Relaxed structures from a DFT study of an O vacancy near the interface of Si4O5N2 on Si(001)

They can include metastable forms and reference structures, such as a clean host or a free molecule. Learned potentials proposed many of the starting structures, and made any amorphous part.

A reaction's end (H7N22O53Si154, net moment 1 μB), relaxed in r2SCAN under constraints:
236
Lattice="11.5491 0 0 0 11.5491 0 -0.5436 -0.5228 28.8671" pbc="T T T"
O 10.914 7.304 0.14
O 0.39 11.35 0.293
O 3.292 11.315 0.314
Si 9.298 3.836 0.534
Si 10.295 11.412 0.498
O 5.132 6.026 0.574
Si 4.56 7.54 0.632
Si 4.936 11.251 0.61
Si 2.192 3.565 0.664
Si 5.18 3.282 0.814
Si 9.473 7.45 0.99
Si 2.266 7.586 1.012
Si 1.838 11.35 1.116
Si 9.562 1.79 1.799
O 5.568 8.079 1.795
Si 5.466 5.238 2.018
Si 1.796 5.528 2.029
Si 9.553 9.575 1.96
Si 5.48 1.456 2.122
Si 1.838 1.825 2.232
Si 9.389 5.509 2.201
Si 5.536 9.662 2.268
Si 1.813 9.422 2.375
Si 7.581 1.719 3.252
Si 11.351 1.856 3.407
Si 7.395 5.599 3.394
Si 11.401 5.555 3.424
Si 7.614 9.648 3.384
Si 3.656 5.561 3.504
Si 11.337 9.452 3.515
Si 3.698 1.718 3.628
Si 3.692 9.56 3.727
Si 7.496 3.649 4.724
Si 7.5 7.601 4.695
Si 7.583 -0.068 4.811
Si 11.354 7.494 4.812
Si 11.362 11.446 4.783
Si 3.702 3.683 4.911
Si 11.377 3.7 4.857
Si 3.701 7.512 4.872
Si 3.645 11.44 5.047
Si 9.405 7.529 6.136
Si 9.475 -0.108 6.192
Si 1.747 3.681 6.234
Si 5.646 3.671 6.213
Si 9.412 3.698 6.16
Si 1.737 7.531 6.186
Si 5.645 7.552 6.183
Si 5.66 11.424 6.22
Si 1.67 11.432 6.251
Si 9.418 5.626 7.542
Si 1.711 9.472 7.536
Si 9.444 9.476 7.511
Si 1.727 1.779 7.612
Si 5.629 1.766 7.594
Si 9.454 1.792 7.571
Si 1.747 5.625 7.579
Si 5.651 5.624 7.555
Si 5.622 9.479 7.552
Si 3.683 1.754 8.924
Si 7.538 1.759 8.948
Si 3.7 5.632 8.921
Si 11.356 5.63 8.928
Si 3.652 9.494 8.872
Si 7.54 9.489 8.915
Si 11.359 9.484 8.905
Si 11.367 1.779 8.959
Si 7.535 5.629 8.955
Si -0.171 -0.161 10.315
Si 3.664 -0.169 10.287
Si 7.527 -0.159 10.327
Si -0.172 3.695 10.299
Si 3.689 3.677 10.269
Si 7.524 3.681 10.286
Si -0.171 7.586 10.276
Si 3.664 7.597 10.26
Si 7.535 7.583 10.287
Si 9.442 3.644 11.627
Si 1.774 3.659 11.643
Si 5.601 3.685 11.643
Si 9.468 7.608 11.637
Si 5.587 7.66 11.619
Si 1.768 -0.17 11.693
Si 5.568 -0.159 11.671
Si 9.461 -0.154 11.69
Si 1.75 7.563 11.663
Si 9.487 5.616 12.852
Si 5.543 5.697 12.863
Si 5.565 1.756 13.033
Si 1.76 5.589 12.971
Si 1.751 1.756 13.069
Si 9.45 1.76 13.068
Si 1.805 9.466 13.092
Si 5.62 9.525 13.122
Si 9.455 9.497 13.085
Si 7.524 5.777 14.058
Si -0.207 5.446 14.261
Si 3.697 5.675 14.322
Si 7.487 1.718 14.396
Si -0.15 9.43 14.419
Si -0.176 1.711 14.457
Si 3.674 1.812 14.456
Si 3.716 9.461 14.539
Si 7.563 9.625 14.527
Si 7.335 3.855 15.295
Si -0.119 7.37 15.543
Si 7.541 7.552 15.608
Si -0.18 -0.227 15.84
Si 3.735 -0.103 15.838
Si -0.254 3.619 15.847
Si 3.615 3.812 15.766
Si 3.737 7.476 15.886
Si 7.635 -0.021 16.079
Si 9.075 3.856 16.756
Si 5.634 4.444 16.813
Si 9.499 7.09 16.8
Si 5.785 6.801 16.957
Si 1.686 6.9 16.954
Si 1.752 0.149 17.066
H 1.741 1.648 17.101
Si 1.706 4.379 17.088
Si 5.59 -0.052 17.321
N 9.285 5.428 17.415
Si 9.693 -0.053 17.528
O 8.326 2.75 17.794
O 1.37 7.892 18.239
O 5.371 10.097 18.216
N 5.668 1.334 18.441
O 6.06 3.946 18.357
N 9.801 7.616 18.448
O 6.281 6.986 18.516
O 9.493 10.198 18.478
O 10.239 1.058 18.638
Si 6.92 2.59 18.619
O 1.975 3.697 18.566
Si 9.7 5.984 18.956
Si 1.852 -0.078 19.41
O 11.121 5.388 19.463
Si 9.423 8.919 19.465
N 3.575 -0.118 19.625
O 3.428 8.648 19.584
Si 4.44 9.923 19.562
Si 1.816 8.363 19.718
Si 4.553 1.307 19.798
Si 7.139 7.059 19.892
N 1.06 1.465 19.991
Si 1.927 3.017 20.043
N 7.823 8.651 20.036
Si 10.889 1.278 20.129
O 7.416 2.31 20.125
N 8.472 5.905 20.12
N 1.218 9.979 20.151
N 3.496 2.514 20.572
O 1.369 7.041 20.648
O 7.579 -0.308 20.813
Si 0.437 5.661 20.816
O 10.396 9.031 20.808
O 5.431 9.694 20.819
O 10.151 2.477 20.942
H 6.143 6.833 20.94
O 1.319 4.261 20.994
O 10.694 -0.014 21.09
Si 7.035 9.737 21.078
Si 7.055 1.173 21.248
N 5.376 1.143 21.355
Si -0.04 10.148 21.352
Si 8.996 5.634 21.726
N 10.734 5.847 22.02
H 2.906 0.508 22.077
Si 3.884 1.603 22.073
O 8.588 4.15 22.218
Si 9.232 2.675 22.285
O 7.989 1.64 22.481
O 8.099 6.694 22.559
H 1.23 8.484 22.62
O 7.325 9.274 22.618
Si 7.227 7.815 23.318
O 5.64 7.424 23.354
O 3.929 2.046 23.641
O 10.136 2.506 23.601
H 1.243 4.739 23.71
Si 10.932 6.149 23.707
O 10.729 7.734 24.049
Si 0.978 10.876 24.003
O 2.476 -0.066 24.343
H 7.068 4.363 24.346
N 0.843 5.466 24.29
O 3.226 8.087 24.297
O -0.011 0.517 24.488
O 9.628 5.515 24.459
Si 4.702 7.511 24.671
Si 3.549 1.033 24.901
Si 10.486 1.662 24.925
N 7.816 7.746 24.925
N 0.853 9.471 25.002
N 7.096 4.948 25.169
Si 8.369 6.082 25.315
Si 10.879 8.755 25.307
O 4.885 0.262 25.405
O 4.59 6.03 25.363
O 9.771 9.918 25.424
Si 2.177 8.508 25.481
O 9.218 0.928 25.62
N 5.356 8.626 25.808
Si 1.337 5.554 25.944
O -0.468 2.735 25.969
Si 7.037 8.835 26.032
N 7.256 10.559 26.014
O 3.009 1.95 26.123
Si 5.718 5.147 26.163
O 1.798 7.088 26.176
Si 8.886 11.018 26.242
O 2.463 4.474 26.381
Si 5.908 -0.079 26.636
O 2.921 9.399 26.598
O 10.889 7.92 26.689
N 5.079 3.675 26.785
N 8.86 6.169 26.937
Si 3.385 3.287 27.002
N -0.01 5.254 26.983
Si 4.409 9.113 27.144
O 6.468 1.301 27.282
Si -0.396 3.607 27.325
O 6.281 6.04 27.411
Si 10.454 6.519 27.404
O 7.43 8.389 27.552
O 9.21 10.996 27.835
Si 6.059 2.752 27.917
Si 7.615 6.803 27.943
N 5.068 10.542 27.859
O 0.694 2.849 28.231
O 9.844 3.568 28.237
O 4.316 7.896 28.189
O 7.404 3.448 28.483
H 1.206 7.297 28.52
N 3.174 2.987 28.719

A reaction's end (H7N22O53Si154, net moment 1 μB), relaxed in r2SCAN:
236
Lattice="11.5491 0 0 0 11.5491 0 -0.5436 -0.5228 28.8671" pbc="T T T"
O 10.959 7.378 0.171
O 0.427 11.377 0.313
O 3.336 11.351 0.312
Si 10.334 11.45 0.514
Si 9.355 3.907 0.613
O 5.196 6.073 0.594
Si 4.613 7.584 0.636
Si 4.979 11.3 0.618
Si 2.226 3.615 0.658
Si 5.247 3.344 0.873
Si 9.514 7.503 1.013
Si 2.31 7.625 0.999
Si 1.882 11.385 1.119
Si 9.586 1.824 1.814
O 5.595 8.122 1.82
Si 1.811 5.57 2.021
Si 9.577 9.622 1.978
Si 5.509 1.492 2.142
Si 5.509 5.302 2.054
Si 1.86 1.864 2.22
Si 9.411 5.577 2.254
Si 5.563 9.707 2.283
Si 1.845 9.451 2.37
Si 7.607 1.744 3.266
Si 11.377 1.878 3.409
Si 7.418 5.646 3.433
Si 11.432 5.592 3.441
Si 7.636 9.681 3.397
Si 3.667 5.591 3.503
Si 11.367 9.476 3.515
Si 3.711 1.747 3.628
Si 3.711 9.585 3.732
Si 7.509 3.671 4.732
Si 7.51 7.64 4.717
Si 11.378 -0.084 4.781
Si 7.595 -0.043 4.823
Si 11.37 7.523 4.82
Si 3.709 3.708 4.909
Si 11.392 3.72 4.856
Si 3.709 7.535 4.874
Si 3.648 -0.085 5.044
Si 9.417 7.543 6.14
Si 1.675 -0.111 6.25
Si 9.488 -0.102 6.191
Si 1.755 3.688 6.232
Si 5.651 3.679 6.21
Si 9.424 3.706 6.159
Si 1.746 7.543 6.188
Si 5.646 7.563 6.186
Si 5.662 11.431 6.215
Si 5.647 5.628 7.548
Si 9.418 5.631 7.537
Si 1.707 9.477 7.534
Si 5.613 9.485 7.548
Si 9.444 9.482 7.511
Si 1.722 1.781 7.604
Si 5.623 1.767 7.585
Si 9.454 1.794 7.566
Si 1.743 5.63 7.572
Si 3.674 1.736 8.908
Si 7.531 1.746 8.934
Si 3.692 5.622 8.907
Si 7.529 5.618 8.944
Si 11.35 5.621 8.92
Si 3.643 9.483 8.865
Si 7.532 9.479 8.905
Si 11.353 9.474 8.901
Si 11.361 1.767 8.952
Si 3.667 3.657 10.239
Si 3.645 7.58 10.247
Si -0.188 -0.177 10.305
Si 7.509 -0.176 10.313
Si -0.188 3.68 10.284
Si 7.506 3.664 10.266
Si -0.188 7.572 10.267
Si 7.516 7.567 10.275
Si 3.643 11.362 10.274
Si 1.759 3.626 11.618
Si 9.421 3.614 11.604
Si 5.571 3.65 11.607
Si 1.73 7.531 11.648
Si 5.563 7.631 11.603
Si 9.446 7.58 11.622
Si 1.747 -0.205 11.678
Si 5.543 -0.193 11.65
Si 9.439 -0.185 11.674
Si 9.456 5.58 12.828
Si 5.497 5.652 12.824
Si 1.733 5.547 12.944
Si 1.725 1.72 13.041
Si 5.525 1.724 12.996
Si 9.419 1.727 13.042
Si 1.774 9.427 13.078
Si 5.585 9.49 13.105
Si 9.422 9.463 13.07
Si 7.474 5.716 14.009
Si -0.235 5.377 14.226
Si 7.44 1.679 14.347
Si 3.661 5.624 14.298
Si -0.203 1.657 14.419
Si 3.641 1.762 14.429
Si -0.185 9.37 14.4
Si 3.681 9.415 14.526
Si 7.522 9.582 14.507
Si 7.29 3.802 15.259
Si -0.172 7.294 15.508
Si 7.455 7.482 15.548
Si 3.567 3.753 15.734
Si -0.216 -0.278 15.802
Si 3.69 -0.148 15.821
Si -0.297 3.547 15.819
Si 3.683 7.42 15.864
Si 7.564 -0.04 16.032
Si 9.021 3.752 16.729
Si 9.403 6.952 16.686
Si 5.583 4.38 16.772
Si 5.723 6.727 16.931
Si 1.632 6.812 16.92
Si 1.705 0.11 17.044
H 1.691 1.608 17.066
Si 1.66 4.301 17.066
Si 5.531 -0.087 17.32
Si 9.612 -0.064 17.432
N 9.235 5.317 17.39
O 8.247 2.655 17.758
O 1.33 7.777 18.224
O 5.314 10.066 18.221
O 6.005 3.894 18.319
N 9.639 7.551 18.292
O 9.314 10.166 18.328
N 5.593 1.284 18.454
O 1.933 3.622 18.547
O 6.211 6.858 18.497
O 10.185 1.004 18.572
Si 6.848 2.536 18.605
Si 9.638 5.955 18.909
Si 9.221 8.855 19.252
Si 1.789 -0.137 19.387
O 11.082 5.434 19.443
O 3.391 8.599 19.555
Si 4.385 9.886 19.567
N 3.503 -0.17 19.654
Si 1.786 8.299 19.678
Si 4.484 1.255 19.824
Si 7.064 6.991 19.873
N 7.666 8.62 19.925
N 0.994 1.4 19.968
Si 1.863 2.958 20.034
Si 10.823 1.199 20.073
O 7.353 2.299 20.115
N 8.454 5.899 20.122
N 1.137 9.894 20.062
O 10.235 8.863 20.531
N 3.426 2.462 20.594
O 1.353 7.027 20.67
O 7.515 -0.327 20.762
Si 0.411 5.653 20.799
O 5.36 9.676 20.84
O 10.108 2.389 20.917
H 6.096 6.754 20.945
O 10.597 -0.14 20.956
O 1.255 4.224 20.953
Si 6.974 9.715 21.027
Si -0.256 9.953 21.089
Si 7.012 1.153 21.236
N 5.331 1.117 21.366
Si 9.013 5.63 21.726
N 10.748 5.862 22.032
Si 3.863 1.605 22.119
H 2.884 0.517 22.247
O 8.627 4.134 22.21
Si 9.223 2.636 22.275
O 7.962 1.619 22.461
O 7.36 9.265 22.549
H 0.059 9.667 22.484
O 8.115 6.686 22.564
Si 7.274 7.836 23.309
O 5.69 7.449 23.368
O 10.146 2.462 23.579
O 4.012 2.143 23.657
Si 11.009 6.18 23.715
H 1.233 4.654 23.792
O 10.93 7.771 24.09
N 0.902 5.457 24.311
O 3.288 8.128 24.301
H 7.117 4.452 24.354
O 9.687 5.59 24.464
O 2.66 0.076 24.699
O 0.127 0.695 24.681
Si 4.761 7.554 24.686
N 7.892 7.812 24.911
Si 3.752 1.226 25.007
Si 10.501 1.763 24.984
N 0.943 9.594 25.108
N 7.166 5.015 25.192
Si 8.439 6.151 25.329
Si 10.98 8.836 25.323
Si 1.229 -0.265 25.416
O 4.658 6.082 25.396
O 9.854 9.992 25.409
O 5.12 0.503 25.458
Si 2.249 8.561 25.482
O 9.246 0.99 25.655
N 5.43 8.68 25.807
O 10.964 2.926 25.995
Si 1.389 5.615 25.966
Si 7.112 8.894 26.03
N 7.334 10.612 26.04
O 3.142 2.124 26.195
Si 5.8 5.217 26.197
O 1.82 7.156 26.154
Si 8.961 11.064 26.252
O 2.554 4.609 26.468
O 3.01 9.427 26.613
Si 6.038 0.009 26.709
O 10.912 8.016 26.72
N 5.181 3.758 26.858
N 0.053 5.349 27.025
N 8.924 6.231 26.952
Si 3.482 3.434 27.094
Si 4.502 9.164 27.154
O 6.601 1.352 27.431
Si -0.356 3.716 27.376
O 6.346 6.122 27.436
Si 10.511 6.61 27.43
O 7.506 8.452 27.551
O 9.281 11.028 27.843
N 5.135 10.605 27.87
Si 6.152 2.826 27.99
Si 7.684 6.872 27.958
O 0.798 2.91 28.164
O 4.402 7.953 28.207
O 9.978 3.688 28.41
O 7.502 3.547 28.51
H 1.259 7.346 28.506
N 3.244 3.08 28.786

A reaction's end (H7N22O53Si154, net moment 1 μB), relaxed in r2SCAN:
236
Lattice="11.5491 0 0 0 11.5491 0 -0.5436 -0.5228 28.8671" pbc="T T T"
O 10.957 7.419 0.177
O 3.336 11.347 0.316
O 0.429 11.372 0.307
Si 10.336 11.443 0.503
Si 2.221 3.609 0.63
Si 9.348 3.921 0.63
O 5.189 6.07 0.589
Si 4.611 7.583 0.631
Si 4.98 11.297 0.619
Si 5.248 3.344 0.859
Si 9.508 7.51 1.017
Si 2.309 7.624 1
Si 1.881 11.378 1.118
Si 9.585 1.822 1.803
O 5.6 8.119 1.81
Si 5.5 5.298 2.049
Si 1.803 5.562 2.006
Si 9.569 9.626 1.981
Si 5.509 1.494 2.134
Si 1.854 1.864 2.205
Si 9.391 5.586 2.266
Si 5.561 9.702 2.281
Si 1.841 9.446 2.372
Si 7.606 1.741 3.259
Si 11.374 1.872 3.4
Si 7.401 5.648 3.441
Si 11.426 5.585 3.434
Si 7.63 9.68 3.4
Si 3.656 5.583 3.496
Si 11.362 9.47 3.513
Si 3.706 1.745 3.615
Si 3.709 9.577 3.729
Si 7.506 3.667 4.729
Si 7.502 7.639 4.721
Si 7.591 -0.043 4.822
Si 11.388 3.712 4.849
Si 11.367 7.514 4.816
Si 11.376 11.459 4.777
Si 3.705 3.701 4.903
Si 3.704 7.526 4.87
Si 3.646 -0.088 5.035
Si 9.414 7.533 6.137
Si 9.487 -0.109 6.187
Si 1.751 3.678 6.226
Si 5.647 3.67 6.206
Si 9.422 3.697 6.155
Si 1.742 7.534 6.185
Si 5.639 7.557 6.186
Si 1.675 11.429 6.244
Si 5.658 11.426 6.211
Si 5.645 5.618 7.544
Si 9.417 5.621 7.534
Si 1.706 9.468 7.529
Si 5.609 9.479 7.545
Si 9.443 9.473 7.506
Si 1.72 1.77 7.6
Si 5.62 1.759 7.583
Si 9.454 1.785 7.563
Si 1.741 5.62 7.567
Si 3.671 1.723 8.906
Si 7.53 1.733 8.931
Si 11.361 1.754 8.948
Si 3.691 5.609 8.903
Si 7.528 5.605 8.94
Si 11.35 5.608 8.916
Si 3.64 9.471 8.862
Si 7.53 9.467 8.9
Si 11.353 9.462 8.896
Si 3.667 3.644 10.235
Si 3.645 7.567 10.243
Si -0.186 3.667 10.281
Si 7.507 3.65 10.263
Si -0.186 7.559 10.264
Si 7.517 7.554 10.27
Si 3.642 11.348 10.271
Si -0.187 11.358 10.302
Si 7.509 11.36 10.309
Si 5.544 -0.211 11.647
Si 1.76 3.61 11.615
Si 5.571 3.634 11.602
Si 9.422 3.598 11.601
Si 1.732 7.515 11.646
Si 5.564 7.614 11.599
Si 9.447 7.564 11.618
Si 9.44 -0.202 11.669
Si 1.748 11.326 11.676
Si 5.499 5.634 12.819
Si 9.457 5.564 12.824
Si 1.736 5.53 12.941
Si 1.729 1.702 13.037
Si 5.526 1.707 12.991
Si 9.423 1.709 13.038
Si 1.776 9.409 13.078
Si 9.424 9.445 13.067
Si 5.587 9.472 13.102
Si 7.475 5.695 14.004
Si -0.232 5.359 14.221
Si 7.442 1.659 14.34
Si 3.665 5.604 14.296
Si -0.198 1.636 14.414
Si 3.645 1.742 14.426
Si -0.185 9.349 14.4
Si 3.685 9.395 14.525
Si 7.526 9.56 14.505
Si 7.296 3.78 15.255
Si -0.171 7.272 15.508
Si 7.457 7.458 15.546
Si 3.574 3.732 15.733
Si 3.698 -0.169 15.819
Si -0.29 3.525 15.81
Si -0.209 11.252 15.801
Si 3.689 7.398 15.864
Si 7.571 -0.059 16.023
Si 9.03 3.723 16.723
Si 9.402 6.915 16.681
Si 5.593 4.354 16.771
Si 5.728 6.701 16.933
Si 1.636 6.79 16.916
Si 1.714 0.086 17.044
H 1.698 1.584 17.07
Si 1.664 4.28 17.06
Si 5.542 -0.11 17.316
Si 9.617 -0.086 17.426
N 9.239 5.283 17.393
O 8.261 2.62 17.749
O 1.339 7.752 18.223
O 5.326 10.043 18.217
O 6.023 3.867 18.315
N 9.627 7.517 18.284
O 9.297 10.135 18.301
N 5.609 1.259 18.452
O 1.929 3.6 18.542
O 6.218 6.823 18.5
O 10.193 0.961 18.585
Si 6.866 2.508 18.602
Si 9.637 5.925 18.912
Si 9.211 8.827 19.23
Si 1.804 -0.161 19.389
O 11.085 5.416 19.448
O 3.407 8.575 19.549
Si 4.399 9.864 19.565
N 3.518 -0.19 19.654
Si 1.803 8.271 19.675
Si 4.5 1.236 19.82
Si 7.068 6.96 19.878
N 7.664 8.592 19.92
N 1.01 1.373 19.969
Si 1.872 2.938 20.029
Si 10.841 1.161 20.082
O 7.378 2.275 20.112
N 8.458 5.865 20.133
N 1.155 9.867 20.064
O 10.237 8.836 20.493
N 3.443 2.451 20.58
O 1.367 7.002 20.669
O 7.528 -0.35 20.762
Si 0.418 5.632 20.802
O 5.37 9.66 20.841
O 10.132 2.351 20.926
H 6.099 6.729 20.949
O 10.621 -0.177 20.972
O 1.262 4.202 20.952
Si 6.984 9.691 21.025
Si -0.249 9.905 21.072
Si 7.035 1.135 21.236
N 5.351 1.111 21.363
Si 9.023 5.598 21.739
N 10.758 5.851 22.038
Si 3.885 1.609 22.111
H 2.897 0.526 22.223
O 8.68 4.094 22.241
Si 9.267 2.59 22.297
O 7.987 1.591 22.466
O 7.376 9.236 22.543
H 0.034 9.539 22.453
O 8.109 6.646 22.572
Si 7.275 7.812 23.309
O 5.686 7.446 23.367
O 4.016 2.145 23.65
O 10.22 2.357 23.579
Si 11.007 6.172 23.724
H 1.269 4.687 23.797
O 10.889 7.759 24.1
N 0.907 5.47 24.326
O 3.292 8.151 24.303
Si 1.158 -0.366 24.374
H 7.145 4.419 24.381
O 9.689 5.567 24.468
O 2.705 0.036 24.652
Si 4.758 7.56 24.686
N 7.886 7.8 24.912
Si 3.745 1.218 24.997
N 0.939 9.601 25.049
O 0.209 0.771 25.052
Si 10.498 1.783 25.064
N 7.173 5.009 25.2
Si 8.447 6.145 25.334
Si 10.976 8.846 25.311
O 4.661 6.085 25.395
O 9.85 10.004 25.365
O 5.108 0.501 25.466
Si 2.252 8.601 25.484
O 9.221 0.991 25.658
N 5.426 8.681 25.809
O 10.818 3.026 26.026
Si 1.401 5.645 25.977
Si 7.106 8.888 26.028
N 7.33 10.606 26.034
O 3.121 2.127 26.166
Si 5.801 5.215 26.194
O 1.821 7.191 26.152
Si 8.958 11.056 26.241
O 2.561 4.627 26.47
O 3.005 9.452 26.621
Si 6.036 0.003 26.709
O 10.927 8.062 26.728
N 5.181 3.752 26.847
N 0.069 5.394 27.044
N 8.941 6.25 26.953
Si 3.478 3.429 27.075
Si 4.493 9.167 27.154
O 6.601 1.345 27.428
Si -0.373 3.773 27.403
O 6.354 6.115 27.436
Si 10.521 6.653 27.438
O 7.502 8.452 27.55
O 9.289 11.002 27.829
N 5.14 10.6 27.875
Si 6.161 2.825 27.979
Si 7.688 6.873 27.957
O 0.797 2.923 28.125
O 4.393 7.948 28.2
O 7.53 3.533 28.475
O 10.019 3.772 28.504
H 1.265 7.357 28.507
N 3.244 3.067 28.767

A reaction's end (H7N22O53Si154, net moment 1 μB), relaxed in r2SCAN:
236
Lattice="11.5491 0 0 0 11.5491 0 -0.5436 -0.5228 28.8671" pbc="T T T"
O 10.91 7.298 0.125
O 0.387 11.339 0.289
O 3.287 11.301 0.308
Si 9.293 3.819 0.519
Si 10.291 11.399 0.492
O 5.125 6.014 0.568
Si 4.554 7.529 0.626
Si 4.931 11.237 0.602
Si 2.188 3.553 0.663
Si 5.173 3.269 0.806
Si 9.472 7.439 0.981
Si 2.26 7.577 1.01
Si 1.834 11.339 1.113
Si 9.56 1.778 1.793
O 5.567 8.07 1.783
Si 5.463 5.227 2.011
Si 1.795 5.518 2.028
Si 9.551 9.563 1.956
Si 5.476 1.445 2.115
Si 1.837 1.814 2.231
Si 9.391 5.496 2.188
Si 5.534 9.651 2.261
Si 1.81 9.412 2.374
Si 7.579 1.71 3.246
Si 11.349 1.847 3.404
Si 11.399 5.545 3.42
Si 7.396 5.589 3.384
Si 7.611 9.639 3.38
Si 3.656 5.553 3.501
Si 11.334 9.443 3.513
Si 3.698 1.709 3.626
Si 3.692 9.551 3.724
Si 7.496 3.642 4.719
Si 7.5 7.592 4.69
Si 7.582 -0.076 4.808
Si 11.353 7.485 4.81
Si 11.361 11.439 4.781
Si 3.702 3.675 4.909
Si 11.376 3.691 4.855
Si 3.702 7.504 4.871
Si 3.646 11.431 5.044
Si 9.404 7.523 6.134
Si 9.474 -0.113 6.19
Si 1.747 3.675 6.232
Si 5.647 3.666 6.211
Si 9.412 3.693 6.158
Si 1.736 7.525 6.184
Si 5.646 7.546 6.18
Si 1.671 11.427 6.249
Si 5.661 11.418 6.219
Si 9.419 5.621 7.542
Si 1.712 9.468 7.535
Si 9.444 9.472 7.51
Si 1.729 1.774 7.611
Si 5.631 1.762 7.593
Si 9.454 1.788 7.571
Si 1.748 5.62 7.578
Si 5.652 5.62 7.554
Si 5.624 9.474 7.551
Si 3.685 1.752 8.925
Si 3.701 5.63 8.921
Si 11.357 5.628 8.928
Si 3.654 9.492 8.872
Si 7.542 9.487 8.917
Si 11.36 9.482 8.905
Si 7.539 1.758 8.951
Si 11.368 1.777 8.959
Si 7.536 5.626 8.957
Si -0.169 -0.163 10.316
Si 3.667 -0.17 10.289
Si 7.53 -0.161 10.33
Si -0.169 3.693 10.3
Si 3.691 3.676 10.271
Si 7.526 3.68 10.29
Si -0.168 7.584 10.277
Si 3.666 7.596 10.261
Si 7.537 7.581 10.29
Si 9.446 3.646 11.632
Si 1.776 3.661 11.647
Si 5.602 3.686 11.649
Si 9.471 7.608 11.639
Si 5.588 7.661 11.621
Si 1.77 -0.169 11.694
Si 5.57 -0.158 11.675
Si 9.464 -0.153 11.693
Si 1.752 7.564 11.664
Si 9.492 5.618 12.857
Si 5.545 5.701 12.868
Si 5.568 1.757 13.04
Si 1.764 5.592 12.975
Si 1.754 1.757 13.073
Si 9.454 1.761 13.073
Si 1.809 9.469 13.094
Si 5.622 9.526 13.125
Si 9.46 9.498 13.088
Si 7.529 5.781 14.06
Si -0.202 5.454 14.27
Si 3.698 5.68 14.33
Si 7.492 1.723 14.403
Si -0.145 9.435 14.423
Si -0.172 1.715 14.462
Si 3.675 1.815 14.463
Si 3.719 9.464 14.544
Si 7.567 9.629 14.529
Si 7.341 3.862 15.301
Si -0.109 7.38 15.555
Si 7.547 7.557 15.61
Si -0.176 -0.223 15.846
Si 3.735 -0.102 15.846
Si 3.621 3.816 15.772
Si -0.248 3.625 15.852
Si 3.738 7.482 15.897
Si 7.64 -0.018 16.084
Si 9.084 3.869 16.76
Si 5.64 4.449 16.819
Si 9.507 7.106 16.808
Si 5.791 6.807 16.96
Si 1.69 6.905 16.976
Si 1.752 0.142 17.081
H 1.744 1.641 17.123
Si 1.712 4.384 17.095
Si 5.595 -0.048 17.323
N 9.301 5.441 17.419
Si 9.7 -0.045 17.537
O 8.334 2.762 17.796
O 5.378 10.101 18.22
O 1.371 7.877 18.277
N 5.675 1.34 18.44
O 6.067 3.951 18.363
O 6.294 6.998 18.515
N 9.809 7.633 18.457
O 9.508 10.215 18.502
O 10.248 1.078 18.636
Si 6.928 2.595 18.62
O 1.984 3.697 18.57
Si 9.716 5.999 18.96
Si 1.858 -0.076 19.43
O 11.147 5.421 19.462
Si 9.439 8.932 19.485
N 3.583 -0.112 19.624
O 3.43 8.657 19.592
Si 4.447 9.928 19.566
Si 1.82 8.373 19.749
Si 4.561 1.313 19.799
Si 7.151 7.063 19.892
N 1.067 1.476 19.997
N 7.837 8.654 20.048
Si 10.893 1.298 20.129
O 7.43 2.306 20.123
Si 1.938 3.03 20.052
N 8.482 5.905 20.116
N 1.232 9.986 20.198
N 3.505 2.518 20.576
O 1.36 7.084 20.715
O 7.586 -0.31 20.82
Si 0.446 5.682 20.829
O 10.409 9.05 20.834
O 5.437 9.696 20.822
O 10.158 2.499 20.942
H 6.153 6.832 20.936
O 1.341 4.29 20.989
O 10.693 0.011 21.091
Si 7.04 9.737 21.086
Si 7.063 1.173 21.247
N 5.385 1.15 21.353
Si -0.038 10.182 21.389
Si 8.994 5.628 21.723
N 10.728 5.831 22.019
H 2.939 0.484 22.065
Si 3.89 1.601 22.074
O 8.577 4.149 22.22
Si 9.233 2.68 22.286
O 7.998 1.637 22.48
H 1.275 2.169 22.626
O 8.1 6.692 22.554
O 7.322 9.271 22.626
O 5.639 7.411 23.346
Si 7.225 7.807 23.317
O 3.94 2.028 23.645
O 10.131 2.509 23.606
H 1.208 4.694 23.713
Si 10.925 6.133 23.703
O 10.728 7.723 24.016
Si 0.958 10.845 23.956
O 2.451 -0.077 24.311
H 7.057 4.354 24.335
N 0.837 5.446 24.28
O 3.22 8.068 24.274
O -0.041 0.479 24.445
O 9.623 5.506 24.46
Si 4.695 7.495 24.659
Si 3.532 1.007 24.89
Si 10.485 1.638 24.914
N 7.81 7.732 24.924
N 0.847 9.443 24.96
N 7.087 4.933 25.163
Si 8.359 6.068 25.312
Si 10.873 8.735 25.282
O 4.863 0.228 25.396
O 4.582 6.015 25.353
O 9.766 9.899 25.415
Si 2.169 8.488 25.457
O 9.215 0.911 25.615
N 5.345 8.609 25.799
Si 1.33 5.534 25.933
O -0.447 2.695 25.963
Si 7.026 8.819 26.029
N 7.249 10.543 26.009
O 2.998 1.925 26.116
Si 5.708 5.132 26.155
O 1.792 7.068 26.159
Si 8.881 10.999 26.234
O 2.453 4.451 26.37
Si 5.895 -0.098 26.626
O 2.908 9.382 26.576
O 10.883 7.892 26.66
N 5.069 3.659 26.775
N 8.85 6.152 26.934
Si 3.376 3.265 26.991
N -0.018 5.231 26.973
Si 4.393 9.098 27.131
O 6.453 1.285 27.268
Si -0.399 3.582 27.313
O 6.272 6.023 27.405
Si 10.447 6.5 27.39
O 7.417 8.373 27.549
N 5.056 10.524 27.85
O 9.207 10.976 27.827
Si 6.049 2.736 27.908
Si 7.605 6.787 27.939
O 0.682 2.835 28.239
O 9.827 3.537 28.206
O 4.299 7.883 28.179
O 7.392 3.43 28.479
H 1.203 7.286 28.516
N 3.166 2.971 28.711
